Relaxed structures from a DFT study of Ni(acac) adsorbed on Si-terminated NiSi2(111)

They can include metastable forms and reference structures, such as a clean host or a free molecule. Learned potentials proposed many of the starting structures, and made any amorphous part.

A slab (C5H7Ni37O2Si72), relaxed in rev-vdW-DF2 with the first 54 atoms held:
123
Lattice="11.5344 0 0 -5.7672 9.9891 0 0 0 30" pbc="T T F"
Si 0 2.22 6
Si 3.845 2.22 6
Si 7.69 2.22 6
Si -1.922 5.55 6
Si 1.922 5.55 6
Si 5.767 5.55 6
Si -3.845 8.879 6
Si 0 8.879 6
Si 3.845 8.879 6
Ni 1.922 1.11 6.785
Ni 5.767 1.11 6.785
Ni 9.612 1.11 6.785
Ni 0 4.44 6.785
Ni 3.845 4.44 6.785
Ni 7.69 4.44 6.785
Ni -1.922 7.769 6.785
Ni 1.922 7.769 6.785
Ni 5.767 7.769 6.785
Si 0 0 7.57
Si 3.845 0 7.57
Si 7.69 0 7.57
Si -1.922 3.33 7.57
Si 1.922 3.33 7.57
Si 5.767 3.33 7.57
Si -3.845 6.659 7.57
Si 0 6.659 7.57
Si 3.845 6.659 7.57
Si 1.922 1.11 9.139
Si 5.767 1.11 9.139
Si 9.612 1.11 9.139
Si 0 4.44 9.139
Si 3.845 4.44 9.139
Si 7.69 4.44 9.139
Si -1.922 7.769 9.139
Si 1.922 7.769 9.139
Si 5.767 7.769 9.139
Ni 0 0 9.924
Ni 3.845 0 9.924
Ni 7.69 0 9.924
Ni -1.922 3.33 9.924
Ni 1.922 3.33 9.924
Ni 5.767 3.33 9.924
Ni -3.845 6.659 9.924
Ni 0 6.659 9.924
Ni 3.845 6.659 9.924
Si 0 2.22 10.709
Si 3.845 2.22 10.709
Si 7.69 2.22 10.709
Si -1.922 5.55 10.709
Si 1.922 5.55 10.709
Si 5.767 5.55 10.709
Si -3.845 8.879 10.709
Si 0 8.879 10.709
Si 3.845 8.879 10.709
Si -1.9 3.316 12.268
Si 1.965 3.317 12.265
Si 5.802 3.313 12.278
Si -3.814 6.636 12.279
Si 0.033 6.641 12.274
Si 3.874 6.643 12.28
Si -5.734 9.961 12.264
Si -1.882 9.967 12.276
Si 1.953 9.971 12.273
Ni 0.035 2.201 13.002
Ni 3.883 2.201 13.066
Ni 7.725 2.197 13.067
Ni -1.884 5.528 13.068
Ni 1.954 5.525 13.078
Ni 5.797 5.53 13.078
Ni -3.809 8.856 13.06
Ni 0.038 8.857 13.066
Ni 3.88 8.869 13.074
Si 1.963 1.087 13.831
Si 5.811 1.087 13.86
Si 9.648 1.101 13.879
Si 0.031 4.415 13.876
Si 3.88 4.415 13.879
Si 7.733 4.413 13.861
Si -1.881 7.743 13.853
Si 1.959 7.75 13.857
Si 5.802 7.75 13.867
Si 0.071 2.182 15.275
Si 3.915 2.193 15.449
Si -3.788 8.832 15.434
Si 7.755 2.192 15.477
Si -1.86 5.497 15.474
Si 1.973 5.505 15.463
Si 5.821 5.508 15.458
Si 0.067 8.84 15.451
Si 3.903 8.865 15.457
Ni 1.997 1.062 16.12
Ni 5.829 1.069 16.163
Ni 9.673 1.098 16.187
Ni 0.054 4.395 16.184
Ni 3.905 4.403 16.206
Ni 7.751 4.401 16.152
Ni -1.858 7.731 16.155
Ni 1.985 7.736 16.163
Ni 5.819 7.731 16.186
Si 2.016 3.304 16.934
Si 5.842 3.289 16.916
Si -3.788 6.623 16.868
Si 0.059 6.617 16.91
Si 3.896 6.628 16.887
Si -5.703 9.912 16.914
Si -1.859 9.948 16.87
Si 1.991 9.965 16.911
Si -1.887 3.328 17.159
Ni 0.1 2.154 17.497
O 9.282 3.58 18.835
H -2.417 6.271 19.238
O 0.216 1.983 19.447
C -1.704 4.338 19.788
C -2.464 5.585 20.103
H 8.007 5.348 20.255
C 0.19 2.782 20.416
C -0.589 3.986 20.504
H -2.064 6.101 20.983
H -0.335 4.647 21.334
H 2.03 3.01 21.467
H 1.319 1.383 21.581
C 1.084 2.454 21.586
H 0.643 2.748 22.547

A slab (C5H7Ni37O2Si72), relaxed in rev-vdW-DF2 with the first 54 atoms held:
123
Lattice="11.5344 0 0 -5.7672 9.9891 0 0 0 30" pbc="T T F"
Si 0 2.22 6
Si 3.845 2.22 6
Si 7.69 2.22 6
Si -1.922 5.55 6
Si 1.922 5.55 6
Si 5.767 5.55 6
Si -3.845 8.879 6
Si 0 8.879 6
Si 3.845 8.879 6
Ni 1.922 1.11 6.785
Ni 5.767 1.11 6.785
Ni 9.612 1.11 6.785
Ni 0 4.44 6.785
Ni 3.845 4.44 6.785
Ni 7.69 4.44 6.785
Ni -1.922 7.769 6.785
Ni 1.922 7.769 6.785
Ni 5.767 7.769 6.785
Si 0 0 7.57
Si 3.845 0 7.57
Si 7.69 0 7.57
Si -1.922 3.33 7.57
Si 1.922 3.33 7.57
Si 5.767 3.33 7.57
Si -3.845 6.659 7.57
Si 0 6.659 7.57
Si 3.845 6.659 7.57
Si 1.922 1.11 9.139
Si 5.767 1.11 9.139
Si 9.612 1.11 9.139
Si 0 4.44 9.139
Si 3.845 4.44 9.139
Si 7.69 4.44 9.139
Si -1.922 7.769 9.139
Si 1.922 7.769 9.139
Si 5.767 7.769 9.139
Ni 0 0 9.924
Ni 3.845 0 9.924
Ni 7.69 0 9.924
Ni -1.922 3.33 9.924
Ni 1.922 3.33 9.924
Ni 5.767 3.33 9.924
Ni -3.845 6.659 9.924
Ni 0 6.659 9.924
Ni 3.845 6.659 9.924
Si 0 2.22 10.709
Si 3.845 2.22 10.709
Si 7.69 2.22 10.709
Si -1.922 5.55 10.709
Si 1.922 5.55 10.709
Si 5.767 5.55 10.709
Si -3.845 8.879 10.709
Si 0 8.879 10.709
Si 3.845 8.879 10.709
Si -1.9 3.316 12.269
Si 1.965 3.317 12.265
Si 5.801 3.313 12.278
Si -3.814 6.636 12.279
Si 0.033 6.641 12.274
Si 3.873 6.643 12.28
Si -5.735 9.961 12.264
Si -1.882 9.967 12.276
Si 1.952 9.971 12.273
Ni 0.034 2.201 13.002
Ni 3.883 2.201 13.066
Ni 7.725 2.197 13.068
Ni -1.885 5.528 13.067
Ni 1.953 5.525 13.078
Ni 5.796 5.53 13.078
Ni -3.81 8.856 13.06
Ni 0.038 8.857 13.066
Ni 3.88 8.869 13.074
Si 1.962 1.087 13.831
Si 5.81 1.087 13.86
Si 9.647 1.101 13.879
Si 0.03 4.415 13.876
Si 3.879 4.416 13.878
Si 7.732 4.414 13.859
Si -1.882 7.743 13.853
Si 1.959 7.75 13.857
Si 5.802 7.75 13.867
Si 0.07 2.182 15.275
Si 3.914 2.193 15.449
Si -3.789 8.833 15.435
Si 7.755 2.193 15.477
Si -1.861 5.497 15.474
Si 1.971 5.505 15.463
Si 5.819 5.509 15.458
Si 0.066 8.841 15.451
Si 3.902 8.865 15.457
Ni 1.996 1.063 16.12
Ni 5.829 1.069 16.163
Ni 9.672 1.098 16.187
Ni 0.052 4.395 16.185
Ni 3.904 4.404 16.205
Ni 7.749 4.402 16.15
Ni -1.859 7.732 16.155
Ni 1.983 7.736 16.163
Ni 5.818 7.732 16.186
Si 2.014 3.305 16.933
Si 5.841 3.29 16.915
Si -3.789 6.624 16.866
Si 0.057 6.617 16.911
Si 3.895 6.629 16.887
Si -5.705 9.913 16.916
Si -1.86 9.949 16.87
Si 1.989 9.965 16.911
Si -1.89 3.326 17.156
Ni 0.098 2.154 17.497
O 9.269 3.573 18.831
H -2.471 6.26 19.247
O 0.218 2.001 19.448
C -1.729 4.335 19.787
C -2.509 5.568 20.108
H 7.965 5.314 20.256
C 0.186 2.805 20.413
C -0.607 3.999 20.501
H -2.119 6.086 20.992
H -0.363 4.664 21.331
H 2.029 3.058 21.456
H 1.336 1.425 21.582
C 1.089 2.493 21.582
H 0.649 2.787 22.543

A slab (C5H7Ni37O2Si72), relaxed in rev-vdW-DF2 with the first 54 atoms held:
123
Lattice="11.5344 0 0 -5.7672 9.9891 0 0 0 30" pbc="T T F"
Si 0 2.22 6
Si 3.845 2.22 6
Si 7.69 2.22 6
Si -1.922 5.55 6
Si 1.922 5.55 6
Si 5.767 5.55 6
Si -3.845 8.879 6
Si 0 8.879 6
Si 3.845 8.879 6
Ni 1.922 1.11 6.785
Ni 5.767 1.11 6.785
Ni 9.612 1.11 6.785
Ni 0 4.44 6.785
Ni 3.845 4.44 6.785
Ni 7.69 4.44 6.785
Ni -1.922 7.769 6.785
Ni 1.922 7.769 6.785
Ni 5.767 7.769 6.785
Si 0 0 7.57
Si 3.845 0 7.57
Si 7.69 0 7.57
Si -1.922 3.33 7.57
Si 1.922 3.33 7.57
Si 5.767 3.33 7.57
Si -3.845 6.659 7.57
Si 0 6.659 7.57
Si 3.845 6.659 7.57
Si 1.922 1.11 9.139
Si 5.767 1.11 9.139
Si 9.612 1.11 9.139
Si 0 4.44 9.139
Si 3.845 4.44 9.139
Si 7.69 4.44 9.139
Si -1.922 7.769 9.139
Si 1.922 7.769 9.139
Si 5.767 7.769 9.139
Ni 0 0 9.924
Ni 3.845 0 9.924
Ni 7.69 0 9.924
Ni -1.922 3.33 9.924
Ni 1.922 3.33 9.924
Ni 5.767 3.33 9.924
Ni -3.845 6.659 9.924
Ni 0 6.659 9.924
Ni 3.845 6.659 9.924
Si 0 2.22 10.709
Si 3.845 2.22 10.709
Si 7.69 2.22 10.709
Si -1.922 5.55 10.709
Si 1.922 5.55 10.709
Si 5.767 5.55 10.709
Si -3.845 8.879 10.709
Si 0 8.879 10.709
Si 3.845 8.879 10.709
Si -1.893 3.309 12.276
Si 1.953 3.3 12.267
Si 5.803 3.307 12.279
Si -3.812 6.643 12.278
Si 0.018 6.649 12.262
Si 3.884 6.646 12.268
Si -5.728 9.967 12.281
Si -1.892 9.966 12.277
Si 1.955 9.974 12.274
Ni 1.944 5.536 13.004
Ni 0.038 2.201 13.066
Ni 3.876 2.193 13.061
Ni 7.726 2.199 13.067
Ni -1.887 5.532 13.072
Ni 5.802 5.532 13.062
Ni -3.803 8.854 13.087
Ni 0.035 8.858 13.074
Ni 3.879 8.856 13.064
Si 0.035 4.418 13.85
Si 3.876 4.416 13.813
Si 1.959 7.747 13.85
Si 1.961 1.087 13.876
Si 5.806 1.093 13.859
Si 9.649 1.088 13.85
Si 7.725 4.414 13.854
Si -1.879 7.746 13.888
Si 5.805 7.746 13.871
Si 1.977 5.516 15.292
Si 0.064 2.19 15.449
Si 3.903 8.844 15.444
Si 3.9 2.175 15.461
Si 7.766 2.177 15.467
Si -1.867 5.524 15.459
Si 5.836 5.522 15.457
Si -3.773 8.84 15.476
Si 0.057 8.847 15.461
Ni 3.895 4.404 16.082
Ni 1.98 1.07 16.197
Ni 5.835 1.086 16.156
Ni 9.685 1.068 16.157
Ni 0.057 4.414 16.151
Ni 7.749 4.398 16.15
Ni -1.855 7.736 16.215
Ni 1.979 7.729 16.151
Ni 5.835 7.741 16.19
Si -1.875 3.296 16.904
Si 1.975 3.278 16.902
Si -3.784 6.605 16.929
Si 3.926 6.622 16.854
Si -5.71 9.956 16.895
Si -1.843 9.967 16.921
Si 1.976 9.962 16.91
Si 5.82 3.311 16.953
Si 0.041 6.634 16.956
Ni 1.971 5.498 17.562
O 5.741 3.332 18.676
H 3.303 2.317 19.051
C 4.708 3.905 19.341
H 5.619 5.809 19.372
C 4.691 5.254 19.55
O 2.37 5.757 19.6
C 3.716 2.931 19.871
C 3.535 6.01 19.998
H 4.132 8.033 20.155
H 2.896 3.416 20.41
H 4.246 2.231 20.538
C 3.765 7.237 20.832
H 2.823 7.578 21.275
H 4.533 7.083 21.602

A slab (C5H7Ni37O2Si72), relaxed in rev-vdW-DF2 with the first 54 atoms held:
123
Lattice="11.5344 0 0 -5.7672 9.9891 0 0 0 30" pbc="T T F"
Si 0 2.22 6
Si 3.845 2.22 6
Si 7.69 2.22 6
Si -1.922 5.55 6
Si 1.922 5.55 6
Si 5.767 5.55 6
Si -3.845 8.879 6
Si 0 8.879 6
Si 3.845 8.879 6
Ni 1.922 1.11 6.785
Ni 5.767 1.11 6.785
Ni 9.612 1.11 6.785
Ni 0 4.44 6.785
Ni 3.845 4.44 6.785
Ni 7.69 4.44 6.785
Ni -1.922 7.769 6.785
Ni 1.922 7.769 6.785
Ni 5.767 7.769 6.785
Si 0 0 7.57
Si 3.845 0 7.57
Si 7.69 0 7.57
Si -1.922 3.33 7.57
Si 1.922 3.33 7.57
Si 5.767 3.33 7.57
Si -3.845 6.659 7.57
Si 0 6.659 7.57
Si 3.845 6.659 7.57
Si 1.922 1.11 9.139
Si 5.767 1.11 9.139
Si 9.612 1.11 9.139
Si 0 4.44 9.139
Si 3.845 4.44 9.139
Si 7.69 4.44 9.139
Si -1.922 7.769 9.139
Si 1.922 7.769 9.139
Si 5.767 7.769 9.139
Ni 0 0 9.924
Ni 3.845 0 9.924
Ni 7.69 0 9.924
Ni -1.922 3.33 9.924
Ni 1.922 3.33 9.924
Ni 5.767 3.33 9.924
Ni -3.845 6.659 9.924
Ni 0 6.659 9.924
Ni 3.845 6.659 9.924
Si 0 2.22 10.709
Si 3.845 2.22 10.709
Si 7.69 2.22 10.709
Si -1.922 5.55 10.709
Si 1.922 5.55 10.709
Si 5.767 5.55 10.709
Si -3.845 8.879 10.709
Si 0 8.879 10.709
Si 3.845 8.879 10.709
Si -1.882 3.336 12.268
Si 1.936 3.322 12.28
Si 5.797 3.326 12.269
Si -3.789 6.629 12.28
Si 0.023 6.637 12.277
Si 3.87 6.644 12.289
Si -5.736 9.962 12.285
Si -1.891 9.958 12.279
Si 1.956 9.962 12.275
Ni 0.013 2.214 13.049
Ni 3.877 2.205 13.039
Ni 7.731 2.221 12.995
Ni 5.819 5.535 13.047
Ni -3.798 8.834 13.046
Ni -1.866 5.527 13.146
Ni 1.933 5.532 13.069
Ni 0.033 8.847 13.054
Ni 3.87 8.862 13.074
Si 1.939 1.08 13.766
Si 5.813 1.083 13.785
Si 3.881 4.436 13.794
Si 9.649 1.1 13.86
Si 7.726 4.428 13.905
Si 1.948 7.739 13.892
Si 5.81 7.747 13.859
Si -1.882 7.757 13.934
Si 0.056 4.4 13.979
Si 7.747 2.194 15.278
Si 3.895 2.187 15.397
Si 0.031 2.204 15.47
Si 1.96 5.51 15.485
Si 5.835 5.514 15.457
Si -3.788 8.819 15.453
Si 0.058 8.833 15.464
Si 3.889 8.844 15.464
Si -1.836 5.503 15.561
Ni 1.927 1.045 16
Ni 5.825 1.067 16.038
Ni 3.901 4.445 16.043
Ni 9.64 1.083 16.162
Ni 7.738 4.412 16.216
Ni 1.971 7.728 16.21
Ni 5.817 7.735 16.161
Ni 0.113 4.365 16.342
Ni -1.858 7.774 16.273
Si -3.807 6.64 16.929
Si 3.904 6.603 16.897
Si 1.945 9.923 16.919
Si -5.699 9.966 16.88
Si 3.862 0.121 16.978
Si 5.649 3.237 17.027
Si -1.844 3.288 17.027
Si 0.063 6.629 16.975
Si 2.286 3.093 17.096
Ni 7.693 2.17 17.503
O 3.693 0.847 18.508
C 3.43 2.256 18.697
C 4.797 3.008 18.792
H 4.578 4.028 19.169
O 6.974 2.141 19.369
H 1.524 1.941 19.653
C 5.814 2.408 19.738
C 2.502 2.383 19.9
H 2.345 3.442 20.16
H 2.883 1.848 20.782
H 4.899 1.183 21.205
C 5.473 2.124 21.17
H 4.841 2.91 21.603
H 6.392 1.996 21.752

A slab (C5H7Ni37O2Si72), relaxed in rev-vdW-DF2 with the first 54 atoms held:
123
Lattice="11.5344 0 0 -5.7672 9.9891 0 0 0 30" pbc="T T F"
Si 0 2.22 6
Si 3.845 2.22 6
Si 7.69 2.22 6
Si -1.922 5.55 6
Si 1.922 5.55 6
Si 5.767 5.55 6
Si -3.845 8.879 6
Si 0 8.879 6
Si 3.845 8.879 6
Ni 1.922 1.11 6.785
Ni 5.767 1.11 6.785
Ni 9.612 1.11 6.785
Ni 0 4.44 6.785
Ni 3.845 4.44 6.785
Ni 7.69 4.44 6.785
Ni -1.922 7.769 6.785
Ni 1.922 7.769 6.785
Ni 5.767 7.769 6.785
Si 0 0 7.57
Si 3.845 0 7.57
Si 7.69 0 7.57
Si -1.922 3.33 7.57
Si 1.922 3.33 7.57
Si 5.767 3.33 7.57
Si -3.845 6.659 7.57
Si 0 6.659 7.57
Si 3.845 6.659 7.57
Si 1.922 1.11 9.139
Si 5.767 1.11 9.139
Si 9.612 1.11 9.139
Si 0 4.44 9.139
Si 3.845 4.44 9.139
Si 7.69 4.44 9.139
Si -1.922 7.769 9.139
Si 1.922 7.769 9.139
Si 5.767 7.769 9.139
Ni 0 0 9.924
Ni 3.845 0 9.924
Ni 7.69 0 9.924
Ni -1.922 3.33 9.924
Ni 1.922 3.33 9.924
Ni 5.767 3.33 9.924
Ni -3.845 6.659 9.924
Ni 0 6.659 9.924
Ni 3.845 6.659 9.924
Si 0 2.22 10.709
Si 3.845 2.22 10.709
Si 7.69 2.22 10.709
Si -1.922 5.55 10.709
Si 1.922 5.55 10.709
Si 5.767 5.55 10.709
Si -3.845 8.879 10.709
Si 0 8.879 10.709
Si 3.845 8.879 10.709
Si -1.898 3.308 12.282
Si 1.959 3.305 12.272
Si 5.8 3.306 12.279
Si -3.821 6.633 12.277
Si 0.022 6.652 12.265
Si 3.903 6.652 12.264
Si -5.733 9.966 12.281
Si -1.899 9.965 12.284
Si 1.955 9.974 12.28
Ni 1.976 5.551 12.983
Ni 0.037 2.197 13.057
Ni 3.876 2.199 13.063
Ni 7.72 2.199 13.064
Ni -1.892 5.534 13.056
Ni 5.802 5.518 13.092
Ni -3.82 8.842 13.078
Ni 0.03 8.859 13.065
Ni 3.885 8.86 13.073
Si 1.959 1.083 13.846
Si 0.051 4.427 13.779
Si 1.961 7.754 13.847
Si 5.8 1.091 13.861
Si 9.648 1.096 13.863
Si 3.876 4.407 13.87
Si 7.738 4.409 13.885
Si -1.89 7.742 13.881
Si 5.795 7.734 13.899
Si 2.004 5.536 15.265
Si 0.038 8.836 15.45
Si 0.063 2.192 15.466
Si 3.885 2.172 15.474
Si 7.725 2.179 15.468
Si -1.869 5.513 15.458
Si 5.811 5.488 15.49
Si -3.817 8.812 15.461
Si 3.905 8.849 15.466
Ni 0.095 4.443 16.014
Ni 1.964 1.037 16.126
Ni 5.808 1.057 16.164
Ni 9.665 1.095 16.162
Ni 3.874 4.378 16.175
Ni 7.77 4.381 16.196
Ni -1.89 7.73 16.205
Ni 1.978 7.741 16.15
Ni 5.796 7.707 16.231
Si 5.82 3.282 16.934
Si -3.8 6.596 16.913
Si 0.018 6.646 16.913
Si -5.725 9.963 16.918
Si -1.891 9.958 16.903
Si 1.982 9.972 16.894
Si 1.913 3.221 17.041
Si -1.762 3.304 16.965
Si 3.88 6.609 16.985
Ni 1.906 5.537 17.547
O -1.266 3.326 18.588
O 1.648 2.958 18.681
C 1.611 4.299 19.193
H -2.831 5.349 19.409
C -0.959 4.312 19.474
H 3.734 4.295 19.623
C 0.32 4.737 19.713
C 2.786 4.527 20.126
C -2.149 4.902 20.157
H 0.395 5.552 20.439
H 2.82 5.563 20.491
H 8.812 4.116 20.672
H -1.863 5.674 20.881
H 2.683 3.85 20.994
